Relaxed structures: F-43m InAs(110) on R-3m SrCN2(11-20)

4 cells of InAs(110) on 3 of SrCN2(11-20), with [1-11] along [1-102]; the film is strained by +2.5% and −3.6% in the plane and −0.1% along its normal. The learned potential PET-MAD placed the film on the substrate, for up to three pairs of terminations. DFT then relaxed up to 6 Å on each side of the interface, with the rest of the substrate held and the rest of the film rigid, and the same atoms of each slab alone.

The interface (44 As, 30 C, 44 In, 60 N and 30 Sr atoms), relaxed in r2SCAN+rVV10:
208
Lattice="8.243 6.2362 0 -8.356 6.2362 0 0 0 56" pbc="T T F"
Sr -1.385 3.13 7.142
N -6.584 5.555 7.083
N -1.051 5.555 7.083
N 4.482 5.555 7.083
C -5.571 6.248 7.054
C -0.038 6.248 7.054
C 5.495 6.248 7.054
N -4.557 6.94 7.062
N 0.976 6.94 7.062
N 6.509 6.94 7.062
Sr -4.208 9.366 7.142
Sr 1.324 9.366 7.142
Sr -8.345 6.241 8.864
Sr -2.812 6.241 8.864
Sr 2.721 6.241 8.864
N 0.254 2.61 8.976
C -4.164 3.121 8.97
C 1.369 3.121 8.97
N -3.05 3.634 8.953
N 2.483 3.634 8.953
N -2.568 8.847 8.976
N 2.964 8.847 8.976
C -1.454 9.357 8.97
N -0.341 9.87 8.953
N -6.709 5.734 10.922
N -1.176 5.734 10.922
N 4.357 5.734 10.922
C -5.587 6.236 10.912
C -0.054 6.236 10.912
C 5.479 6.236 10.912
N -4.464 6.739 10.911
N 1.069 6.739 10.911
N 6.602 6.739 10.911
Sr -1.409 3.118 10.963
Sr -4.232 9.355 10.963
Sr 1.301 9.355 10.963
Sr 0 0 12.915
N 0.232 2.61 12.915
C -4.178 3.118 12.915
C 1.355 3.118 12.915
N -3.055 3.626 12.915
N 2.478 3.626 12.915
Sr -2.823 6.236 12.915
Sr 2.71 6.236 12.915
N -2.591 8.846 12.915
N 2.942 8.846 12.915
C -1.468 9.354 12.915
N -0.345 9.863 12.915
Sr -1.411 3.118 14.891
Sr 4.121 3.118 14.891
N -6.712 5.728 14.891
N -1.179 5.728 14.891
N 4.354 5.728 14.891
C -5.589 6.236 14.891
C -0.057 6.236 14.891
C 5.476 6.236 14.891
N -4.467 6.744 14.891
N 1.066 6.744 14.891
N 6.599 6.744 14.891
Sr 1.298 9.354 14.891
Sr 0 0 16.867
N 0.232 2.61 16.867
C -4.178 3.118 16.867
C 1.355 3.118 16.867
N -3.055 3.626 16.867
N 2.478 3.626 16.867
Sr -2.823 6.236 16.867
Sr 2.71 6.236 16.867
N -2.591 8.846 16.867
N 2.942 8.846 16.867
C -1.468 9.354 16.867
N -0.345 9.863 16.867
Sr -1.411 3.118 18.843
Sr 4.121 3.118 18.843
N -6.712 5.728 18.843
N -1.179 5.728 18.843
N 4.354 5.728 18.843
C -5.589 6.236 18.843
C -0.057 6.236 18.843
C 5.476 6.236 18.843
N -4.467 6.744 18.843
N 1.066 6.744 18.843
N 6.599 6.744 18.843
Sr 1.298 9.354 18.843
N 2.481 3.618 20.74
N -0.422 9.916 20.692
Sr -0.043 0.038 20.813
C 1.355 3.131 20.812
Sr -2.852 6.203 20.829
Sr 2.712 6.234 20.782
N 2.972 8.857 20.776
C -1.517 9.365 20.775
N 0.225 2.644 20.883
C -4.139 3.095 20.875
N -2.615 8.813 20.856
N -3.006 3.572 20.966
N 0.848 6.785 22.543
N -6.74 5.702 22.743
C -0.252 6.279 22.743
Sr 1.182 9.348 22.679
Sr 4.099 3.133 22.806
N 4.378 5.735 22.817
C -5.632 6.234 22.762
N -4.523 6.764 22.786
N -1.354 5.768 22.945
C 5.489 6.266 22.866
N 6.603 6.788 22.904
Sr -1.316 3.151 22.995
N 1.822 3.752 23.83
N 2.953 8.633 24.341
N -0.794 9.801 24.268
Sr 2.444 6.187 24.466
C 1.205 3.038 24.591
C 4.012 9.145 24.626
C -1.795 9.295 24.718
Sr -0.04 12.343 24.741
Sr -3.058 6.197 24.815
N -3.148 3.445 24.944
N -2.858 8.788 25.164
N 0.51 2.334 25.355
As -5.432 5.215 26.93
As 2.905 4.872 27.131
As -1.074 5.259 27.051
In -3.206 3.746 27.239
In -3.293 9.676 27.231
As -1.353 11.386 27.268
In 0.736 3.407 27.351
In 0.79 10.022 27.706
In 2.954 6.425 29.223
In -5.411 6.504 29.241
As 4.929 8.175 29.203
In -1.224 6.486 29.328
As -3.313 8.057 29.299
As 0.842 1.827 29.407
In 6.973 6.547 29.444
As 0.879 8.06 29.383
In -3.324 3.387 31.437
As -5.372 5.027 31.441
In -3.383 9.603 31.448
In 0.867 3.429 31.491
As -1.238 4.982 31.483
As 2.941 5.02 31.46
In 0.818 9.657 31.502
As -1.312 11.196 31.521
As 0.871 1.879 33.618
In -5.406 6.519 33.618
In -1.257 6.519 33.618
In 2.893 6.519 33.618
In 7.043 6.519 33.618
As -3.335 8.115 33.618
As 0.815 8.115 33.618
As 4.965 8.115 33.618
In -3.303 3.401 35.768
In 0.847 3.401 35.768
As -5.381 4.997 35.768
As -1.232 4.997 35.768
As 2.918 4.997 35.768
In -3.36 9.637 35.768
In 0.79 9.637 35.768
As -1.288 11.233 35.768
As 0.871 1.879 37.918
In -5.406 6.519 37.918
In -1.257 6.519 37.918
In 2.893 6.519 37.918
In 7.043 6.519 37.918
As -3.335 8.115 37.918
As 0.815 8.115 37.918
As 4.965 8.115 37.918
In -3.303 3.401 40.068
In 0.847 3.401 40.068
As -5.381 4.997 40.068
As -1.232 4.997 40.068
As 2.918 4.997 40.068
In -3.36 9.637 40.068
In 0.79 9.637 40.068
As -1.288 11.233 40.068
As 0.871 1.879 42.218
In -5.406 6.519 42.218
In -1.257 6.519 42.218
In 2.893 6.519 42.218
In 7.043 6.519 42.218
As -3.335 8.115 42.218
As 0.815 8.115 42.218
As 4.965 8.115 42.218
In -3.299 3.423 44.329
In 0.85 3.423 44.329
In -3.356 9.659 44.329
In 0.794 9.659 44.329
As -5.378 5.028 44.392
As -1.228 5.028 44.392
As 2.922 5.028 44.392
As -1.285 11.264 44.392
As 0.883 1.869 46.475
As -3.323 8.105 46.475
As 0.827 8.105 46.475
As 4.977 8.105 46.475
In -5.392 6.508 46.609
In -1.242 6.508 46.609
In 2.908 6.508 46.609
In 7.058 6.508 46.609
In -3.302 3.841 48.157
In 0.848 3.841 48.157
In 4.997 3.841 48.157
In 0.791 10.077 48.157
As -5.376 5.186 48.913
As -1.226 5.186 48.913
As 2.924 5.186 48.913
As -1.283 11.422 48.913

The strained slab of F-43m InAs(110) alone (44 As and 44 In atoms), relaxed in r2SCAN+rVV10:
88
Lattice="8.243 6.2362 0 -8.356 6.2362 0 0 0 35.84" pbc="T T F"
As -5.398 5.231 6.925
As -1.248 5.231 6.925
As 2.902 5.231 6.925
As -1.304 11.467 6.925
In -3.324 3.886 7.681
In 0.826 3.886 7.681
In 4.976 3.886 7.681
In 0.769 10.122 7.68
In -5.413 6.553 9.229
In -1.264 6.553 9.229
In 2.886 6.553 9.229
In 7.036 6.553 9.229
As 0.862 1.913 9.363
As -3.344 8.15 9.363
As 0.805 8.15 9.363
As 4.955 8.149 9.363
As -5.399 5.073 11.446
As -1.25 5.073 11.446
As 2.9 5.073 11.446
As -1.306 11.309 11.446
In -3.321 3.468 11.508
In 0.829 3.468 11.508
In -3.378 9.704 11.508
In 0.772 9.704 11.508
As 0.85 1.923 13.62
In -5.428 6.564 13.62
In -1.278 6.564 13.62
In 2.872 6.564 13.62
In 7.021 6.564 13.62
As -3.356 8.159 13.62
As 0.793 8.159 13.62
As 4.943 8.159 13.62
In -3.325 3.446 15.77
In 0.825 3.446 15.77
As -5.403 5.042 15.77
As -1.253 5.042 15.77
As 2.896 5.041 15.77
In -3.381 9.682 15.77
In 0.768 9.682 15.77
As -1.31 11.278 15.77
As 0.85 1.923 17.92
In -5.428 6.564 17.92
In -1.278 6.564 17.92
In 2.872 6.564 17.92
In 7.021 6.564 17.92
As -3.356 8.159 17.92
As 0.793 8.159 17.92
As 4.943 8.159 17.92
In -3.325 3.446 20.07
In 0.825 3.446 20.07
As -5.403 5.042 20.07
As -1.253 5.042 20.07
As 2.896 5.041 20.07
In -3.381 9.682 20.07
In 0.768 9.682 20.07
As -1.31 11.278 20.07
As 0.85 1.923 22.22
In -5.428 6.564 22.22
In -1.278 6.564 22.22
In 2.872 6.564 22.22
In 7.021 6.564 22.22
As -3.356 8.159 22.22
As 0.793 8.159 22.22
As 4.943 8.159 22.22
In -3.321 3.468 24.331
In 0.829 3.468 24.331
In -3.377 9.704 24.331
In 0.772 9.704 24.331
As -5.399 5.073 24.394
As -1.25 5.073 24.394
As 2.9 5.073 24.394
As -1.306 11.309 24.394
As 0.862 1.914 26.477
As -3.344 8.15 26.477
As 0.805 8.15 26.477
As 4.955 8.15 26.477
In -5.413 6.553 26.611
In -1.263 6.553 26.611
In 2.886 6.553 26.611
In 7.036 6.553 26.611
In -3.324 3.886 28.159
In 0.826 3.886 28.159
In 4.976 3.886 28.159
In 0.769 10.122 28.159
As -5.398 5.231 28.916
As -1.248 5.231 28.916
As 2.902 5.231 28.916
As -1.304 11.467 28.916
